Relaxed structures from a DFT study of these cases:
- aniline adsorbed on Ru(0001), with a full layer of H in fcc hollows
- the reaction aniline → NHPh* + H* (by N-H scission) on Ru(0001), with a full layer of H in fcc hollows
- the reaction aniline → C6H6N* + H* (by C-H scission) on Ru(0001), with a full layer of H in fcc hollows

They can include metastable forms and reference structures, such as a clean host or a free molecule. Learned potentials proposed many of the starting structures, and made any amorphous part.

A slab (C6H23NRu64), relaxed in r2SCAN+rVV10 with the first 32 atoms held:
94
Lattice="10.788 0 0 -5.394 9.3427 0 0 0 27.5" pbc="T T F"
Ru 0 1.557 6
Ru 2.697 1.557 6
Ru 5.394 1.557 6
Ru 8.091 1.557 6
Ru -1.348 3.893 6
Ru 1.348 3.893 6
Ru 4.045 3.893 6
Ru 6.743 3.893 6
Ru -2.697 6.228 6
Ru 0 6.228 6
Ru 2.697 6.228 6
Ru 5.394 6.228 6
Ru -4.045 8.564 6
Ru -1.348 8.564 6
Ru 1.348 8.564 6
Ru 4.045 8.564 6
Ru 1.348 0.779 8.126
Ru 4.045 0.779 8.126
Ru 6.743 0.779 8.126
Ru 9.44 0.779 8.126
Ru 0 3.114 8.126
Ru 2.697 3.114 8.126
Ru 5.394 3.114 8.126
Ru 8.091 3.114 8.126
Ru -1.348 5.45 8.126
Ru 1.348 5.45 8.126
Ru 4.045 5.45 8.126
Ru 6.743 5.45 8.126
Ru -2.697 7.786 8.126
Ru 0 7.786 8.126
Ru 2.697 7.786 8.126
Ru 5.394 7.786 8.126
Ru -0.003 1.56 10.237
Ru 2.694 1.559 10.24
Ru 5.392 1.56 10.234
Ru 8.088 1.56 10.234
Ru -1.353 3.895 10.234
Ru 1.344 3.895 10.237
Ru 4.042 3.894 10.234
Ru 6.739 3.896 10.234
Ru -2.7 6.231 10.234
Ru -0.004 6.23 10.234
Ru 2.693 6.231 10.234
Ru 5.391 6.23 10.234
Ru -4.049 8.566 10.234
Ru -1.352 8.567 10.234
Ru 1.344 8.566 10.235
Ru 4.042 8.567 10.234
Ru 1.345 0.779 12.344
Ru 4.043 0.781 12.345
Ru 6.738 0.78 12.344
Ru 9.437 0.779 12.346
Ru -0.001 3.115 12.344
Ru 2.695 3.117 12.344
Ru 5.392 3.116 12.342
Ru 8.085 3.117 12.343
Ru 4.043 5.45 12.342
Ru -1.353 5.453 12.343
Ru 1.347 5.453 12.346
Ru 6.739 5.453 12.344
Ru -2.699 7.786 12.342
Ru -0.004 7.789 12.343
Ru 2.695 7.787 12.342
Ru 5.392 7.788 12.343
H 8.09 0.003 13.38
H 1.35 2.337 13.354
H 4.051 2.335 13.363
H 6.737 2.337 13.381
H 9.426 2.328 13.373
H -2.695 4.67 13.382
H 0 4.686 13.373
H 2.692 4.688 13.377
H 5.385 4.672 13.381
H -4.049 7.016 13.381
H -1.352 7.011 13.381
H 1.345 7.009 13.379
H 4.044 7.006 13.377
H -2.691 9.337 13.36
H 0.01 9.337 13.377
H 5.375 9.34 13.376
H -0.585 2.429 15.599
H 0.228 3.901 15.626
N 0.208 2.945 15.946
H 0.526 0.316 15.966
C 1.454 0.877 16.004
C 1.412 2.279 15.982
C 2.621 2.991 16.029
H 2.601 4.075 16.009
C 2.669 0.215 16.081
C 3.866 0.923 16.127
C 3.828 2.315 16.106
H 4.752 2.883 16.135
H -2.713 8.473 16.087
H 4.812 0.4 16.18

A slab (C6H23NRu64), relaxed in r2SCAN+rVV10 with the first 32 atoms held:
94
Lattice="10.788 0 0 -5.394 9.3427 0 0 0 27.5" pbc="T T F"
Ru 0 1.557 6
Ru 2.697 1.557 6
Ru 5.394 1.557 6
Ru 8.091 1.557 6
Ru -1.348 3.893 6
Ru 1.348 3.893 6
Ru 4.045 3.893 6
Ru 6.743 3.893 6
Ru -2.697 6.228 6
Ru 0 6.228 6
Ru 2.697 6.228 6
Ru 5.394 6.228 6
Ru -4.045 8.564 6
Ru -1.348 8.564 6
Ru 1.348 8.564 6
Ru 4.045 8.564 6
Ru 1.348 0.779 8.126
Ru 4.045 0.779 8.126
Ru 6.743 0.779 8.126
Ru 9.44 0.779 8.126
Ru 0 3.114 8.126
Ru 2.697 3.114 8.126
Ru 5.394 3.114 8.126
Ru 8.091 3.114 8.126
Ru -1.348 5.45 8.126
Ru 1.348 5.45 8.126
Ru 4.045 5.45 8.126
Ru 6.743 5.45 8.126
Ru -2.697 7.786 8.126
Ru 0 7.786 8.126
Ru 2.697 7.786 8.126
Ru 5.394 7.786 8.126
Ru -0.003 1.558 10.238
Ru 2.693 1.558 10.238
Ru 5.391 1.559 10.232
Ru 8.088 1.559 10.232
Ru -1.353 3.894 10.231
Ru 1.345 3.894 10.236
Ru 4.044 3.894 10.231
Ru 6.739 3.894 10.236
Ru -2.702 6.23 10.235
Ru -0.004 6.231 10.234
Ru 2.694 6.23 10.234
Ru 5.392 6.23 10.234
Ru -4.049 8.568 10.245
Ru -1.352 8.566 10.235
Ru 1.345 8.568 10.232
Ru 4.042 8.565 10.235
Ru 4.046 0.78 12.344
Ru 6.741 0.78 12.341
Ru 9.435 0.78 12.344
Ru -0.003 3.117 12.344
Ru 2.695 3.117 12.344
Ru 5.392 3.116 12.344
Ru 8.089 3.116 12.343
Ru -1.35 5.449 12.342
Ru 4.043 5.449 12.341
Ru 1.346 5.453 12.342
Ru 6.74 5.453 12.345
Ru -2.699 7.784 12.344
Ru -0.002 7.786 12.342
Ru 2.694 7.786 12.343
Ru 5.391 7.784 12.344
Ru 1.346 0.779 12.355
H 5.388 0 13.38
H 8.092 -0.001 13.381
H -1.344 2.332 13.384
H 4.037 2.331 13.384
H 6.74 2.342 13.38
H 1.346 2.387 13.371
H -2.691 4.668 13.376
H -0.006 4.672 13.379
H 2.698 4.672 13.379
H 5.383 4.668 13.376
H -4.048 7.011 13.363
H -1.331 6.996 13.369
H 1.346 7.011 13.379
H 4.023 6.995 13.369
H -2.664 9.339 13.356
H 5.356 9.339 13.356
N 1.342 0.581 15.583
H 0.491 1.094 15.739
H 2.19 1.099 15.741
H -1.9 8.406 15.84
H 4.592 8.393 15.831
C -4.049 8.57 15.831
C -2.839 7.866 15.909
C 5.533 7.858 15.904
C 6.747 5.782 16.13
H 4.604 5.945 16.095
H -1.898 5.958 16.106
C -2.843 6.487 16.062
C 5.546 6.48 16.056
H 6.751 4.703 16.23

A slab (C6H23NRu64), relaxed in r2SCAN+rVV10 with the first 32 atoms held:
94
Lattice="10.788 0 0 -5.394 9.3427 0 0 0 27.5" pbc="T T F"
Ru 0 1.557 6
Ru 2.697 1.557 6
Ru 5.394 1.557 6
Ru 8.091 1.557 6
Ru -1.348 3.893 6
Ru 1.348 3.893 6
Ru 4.045 3.893 6
Ru 6.743 3.893 6
Ru -2.697 6.228 6
Ru 0 6.228 6
Ru 2.697 6.228 6
Ru 5.394 6.228 6
Ru -4.045 8.564 6
Ru -1.348 8.564 6
Ru 1.348 8.564 6
Ru 4.045 8.564 6
Ru 1.348 0.779 8.126
Ru 4.045 0.779 8.126
Ru 6.743 0.779 8.126
Ru 9.44 0.779 8.126
Ru 0 3.114 8.126
Ru 2.697 3.114 8.126
Ru 5.394 3.114 8.126
Ru 8.091 3.114 8.126
Ru -1.348 5.45 8.126
Ru 1.348 5.45 8.126
Ru 4.045 5.45 8.126
Ru 6.743 5.45 8.126
Ru -2.697 7.786 8.126
Ru 0 7.786 8.126
Ru 2.697 7.786 8.126
Ru 5.394 7.786 8.126
Ru -0.003 1.559 10.242
Ru 2.693 1.558 10.235
Ru 5.391 1.56 10.232
Ru 8.088 1.559 10.236
Ru -1.353 3.895 10.234
Ru 1.346 3.894 10.234
Ru 4.043 3.894 10.233
Ru 6.739 3.894 10.233
Ru -2.701 6.23 10.232
Ru -0.003 6.23 10.236
Ru 2.695 6.23 10.232
Ru 5.39 6.23 10.235
Ru -4.05 8.567 10.238
Ru -1.352 8.567 10.235
Ru 1.345 8.566 10.234
Ru 4.044 8.566 10.238
Ru 1.345 0.777 12.348
Ru 4.043 0.779 12.343
Ru 6.74 0.779 12.343
Ru 9.438 0.778 12.347
Ru -0.003 3.116 12.34
Ru 2.696 3.116 12.344
Ru 5.392 3.115 12.342
Ru 8.088 3.116 12.345
Ru -1.352 5.453 12.344
Ru 1.347 5.452 12.343
Ru 4.044 5.452 12.343
Ru 6.74 5.452 12.343
Ru -2.698 7.785 12.341
Ru -0.003 7.789 12.343
Ru 2.693 7.785 12.342
Ru 5.392 7.789 12.348
H 5.391 0.004 13.38
H 10.786 0.001 13.364
H 1.359 2.347 13.361
H 4.037 2.336 13.381
H 6.747 2.337 13.381
H 9.424 2.347 13.363
H -2.696 4.669 13.383
H -0.003 4.697 13.371
H 2.693 4.67 13.382
H 5.391 4.679 13.379
H -4.037 7.001 13.373
H -1.352 7.006 13.38
H 1.347 7.007 13.38
H 4.032 7.001 13.374
H -2.679 9.334 13.369
H 2.676 9.333 13.369
H -0.85 3.342 15.557
H 0.835 3.348 15.555
C 1.209 0.805 15.927
C 9.581 0.798 15.927
H 8.64 1.336 15.898
H 2.147 1.35 15.899
C -0.001 1.516 15.899
N -0.006 2.89 15.872
C 5.402 8.054 16.03
H -3.244 8.233 16.011
H 3.258 8.219 16.011
C -4.189 8.764 15.999
C 4.2 8.756 15.999
H 5.405 6.973 16.078

A slab (C6H23NRu64), relaxed in r2SCAN+rVV10 with the first 32 atoms held:
94
Lattice="10.788 0 0 -5.394 9.3427 0 0 0 27.5" pbc="T T F"
Ru 0 1.557 6
Ru 2.697 1.557 6
Ru 5.394 1.557 6
Ru 8.091 1.557 6
Ru -1.348 3.893 6
Ru 1.348 3.893 6
Ru 4.045 3.893 6
Ru 6.743 3.893 6
Ru -2.697 6.228 6
Ru 0 6.228 6
Ru 2.697 6.228 6
Ru 5.394 6.228 6
Ru -4.045 8.564 6
Ru -1.348 8.564 6
Ru 1.348 8.564 6
Ru 4.045 8.564 6
Ru 1.348 0.779 8.126
Ru 4.045 0.779 8.126
Ru 6.743 0.779 8.126
Ru 9.44 0.779 8.126
Ru 0 3.114 8.126
Ru 2.697 3.114 8.126
Ru 5.394 3.114 8.126
Ru 8.091 3.114 8.126
Ru -1.348 5.45 8.126
Ru 1.348 5.45 8.126
Ru 4.045 5.45 8.126
Ru 6.743 5.45 8.126
Ru -2.697 7.786 8.126
Ru 0 7.786 8.126
Ru 2.697 7.786 8.126
Ru 5.394 7.786 8.126
Ru -0.002 1.559 10.235
Ru 2.694 1.559 10.234
Ru 5.389 1.559 10.234
Ru 8.087 1.559 10.233
Ru -1.351 3.894 10.235
Ru 1.346 3.894 10.236
Ru 4.042 3.895 10.235
Ru 6.739 3.895 10.236
Ru -2.701 6.231 10.235
Ru -0.003 6.231 10.235
Ru 2.694 6.23 10.237
Ru 5.39 6.23 10.236
Ru -4.047 8.567 10.233
Ru -1.351 8.567 10.234
Ru 1.346 8.566 10.236
Ru 4.043 8.566 10.236
Ru 1.345 0.779 12.346
Ru 4.044 0.78 12.343
Ru 6.741 0.779 12.344
Ru 9.435 0.782 12.34
Ru -0.003 3.116 12.343
Ru 2.696 3.117 12.346
Ru 5.392 3.117 12.345
Ru 8.087 3.116 12.344
Ru 6.742 5.45 12.341
Ru -1.352 5.452 12.341
Ru 1.347 5.452 12.344
Ru 4.044 5.454 12.347
Ru -2.698 7.786 12.343
Ru -0.001 7.787 12.346
Ru 2.696 7.786 12.34
Ru 5.391 7.785 12.34
H 5.394 0.001 13.38
H 8.087 0.012 13.37
H 10.777 0.008 13.353
H -1.348 2.335 13.382
H 1.346 2.342 13.379
H 4.044 2.339 13.381
H 6.738 2.337 13.38
H -0.003 4.672 13.376
H 2.682 4.667 13.38
H 5.396 4.666 13.372
H 8.088 4.672 13.38
H -4.038 7.012 13.364
H -1.354 7.01 13.381
H 1.34 7.002 13.378
H 4.055 7.009 13.364
H -2.702 9.338 13.379
H 1.638 0.225 15.679
H 0.198 1.087 15.684
H 8.836 0.042 16.006
N 0.688 0.271 16.017
H -3.663 7.181 16.026
C 6.04 7.197 16.04
C 3.97 8.436 16.03
C 5.373 8.431 16.013
H 3.376 5.093 16.122
H 5.86 5.07 16.103
C 3.932 6.022 16.096
C 5.324 6.012 16.087
C 3.264 7.245 16.071
H 2.18 7.271 16.067

A slab (C6H23NRu64), relaxed in r2SCAN+rVV10 with the first 32 atoms held:
94
Lattice="10.788 0 0 -5.394 9.3427 0 0 0 27.5" pbc="T T F"
Ru 0 1.557 6
Ru 2.697 1.557 6
Ru 5.394 1.557 6
Ru 8.091 1.557 6
Ru -1.348 3.893 6
Ru 1.348 3.893 6
Ru 4.045 3.893 6
Ru 6.743 3.893 6
Ru -2.697 6.228 6
Ru 0 6.228 6
Ru 2.697 6.228 6
Ru 5.394 6.228 6
Ru -4.045 8.564 6
Ru -1.348 8.564 6
Ru 1.348 8.564 6
Ru 4.045 8.564 6
Ru 1.348 0.779 8.126
Ru 4.045 0.779 8.126
Ru 6.743 0.779 8.126
Ru 9.44 0.779 8.126
Ru 0 3.114 8.126
Ru 2.697 3.114 8.126
Ru 5.394 3.114 8.126
Ru 8.091 3.114 8.126
Ru -1.348 5.45 8.126
Ru 1.348 5.45 8.126
Ru 4.045 5.45 8.126
Ru 6.743 5.45 8.126
Ru -2.697 7.786 8.126
Ru 0 7.786 8.126
Ru 2.697 7.786 8.126
Ru 5.394 7.786 8.126
Ru 2.685 1.549 10.239
Ru 0.007 1.554 10.239
Ru 5.385 1.555 10.236
Ru 8.089 1.556 10.23
Ru -1.349 3.897 10.235
Ru 1.347 3.891 10.23
Ru 4.04 3.893 10.233
Ru 6.739 3.898 10.225
Ru -2.699 6.225 10.225
Ru -0.008 6.233 10.229
Ru 2.693 6.229 10.229
Ru 5.396 6.233 10.228
Ru -4.05 8.579 10.248
Ru -1.356 8.571 10.228
Ru 1.343 8.562 10.232
Ru 4.052 8.565 10.235
Ru 4.07 0.801 12.324
Ru 6.74 0.78 12.337
Ru 9.418 0.78 12.324
Ru -0.008 3.141 12.327
Ru 2.696 3.135 12.332
Ru 5.394 3.117 12.331
Ru 8.084 3.114 12.329
Ru -1.338 5.43 12.333
Ru 6.727 5.431 12.332
Ru 1.345 5.455 12.336
Ru 4.045 5.451 12.337
Ru 0.015 7.785 12.332
Ru 2.692 7.79 12.336
Ru 5.353 7.756 12.329
Ru -2.693 7.767 12.444
Ru 1.334 0.817 12.615
H -2.65 9.298 13.313
H 5.346 9.27 13.313
H 6.744 2.334 13.374
H -1.357 2.358 13.352
H 1.342 2.432 13.386
H 4.044 2.361 13.361
H -0.005 4.679 13.384
H 2.694 4.681 13.374
H 5.395 4.668 13.379
H 8.085 4.671 13.373
H -1.343 6.996 13.357
H 1.347 7.013 13.377
H 4.03 7.007 13.388
H 6.734 7.003 13.355
H 0.004 9.336 13.376
H 2.682 9.341 13.375
H -2.703 7.794 14.037
C 1.332 0.899 14.787
H 3.491 0.934 15.022
H 9.966 0.916 14.989
C 0.136 0.934 15.5
C 2.527 0.944 15.517
C 0.104 0.995 16.9
C 2.501 1.002 16.908
H 8.877 0.748 17.041
H 3.441 1.03 17.449
C 1.309 1.029 17.608
N 9.676 1.075 17.559
H 9.675 0.765 18.517
H 1.302 1.08 18.691
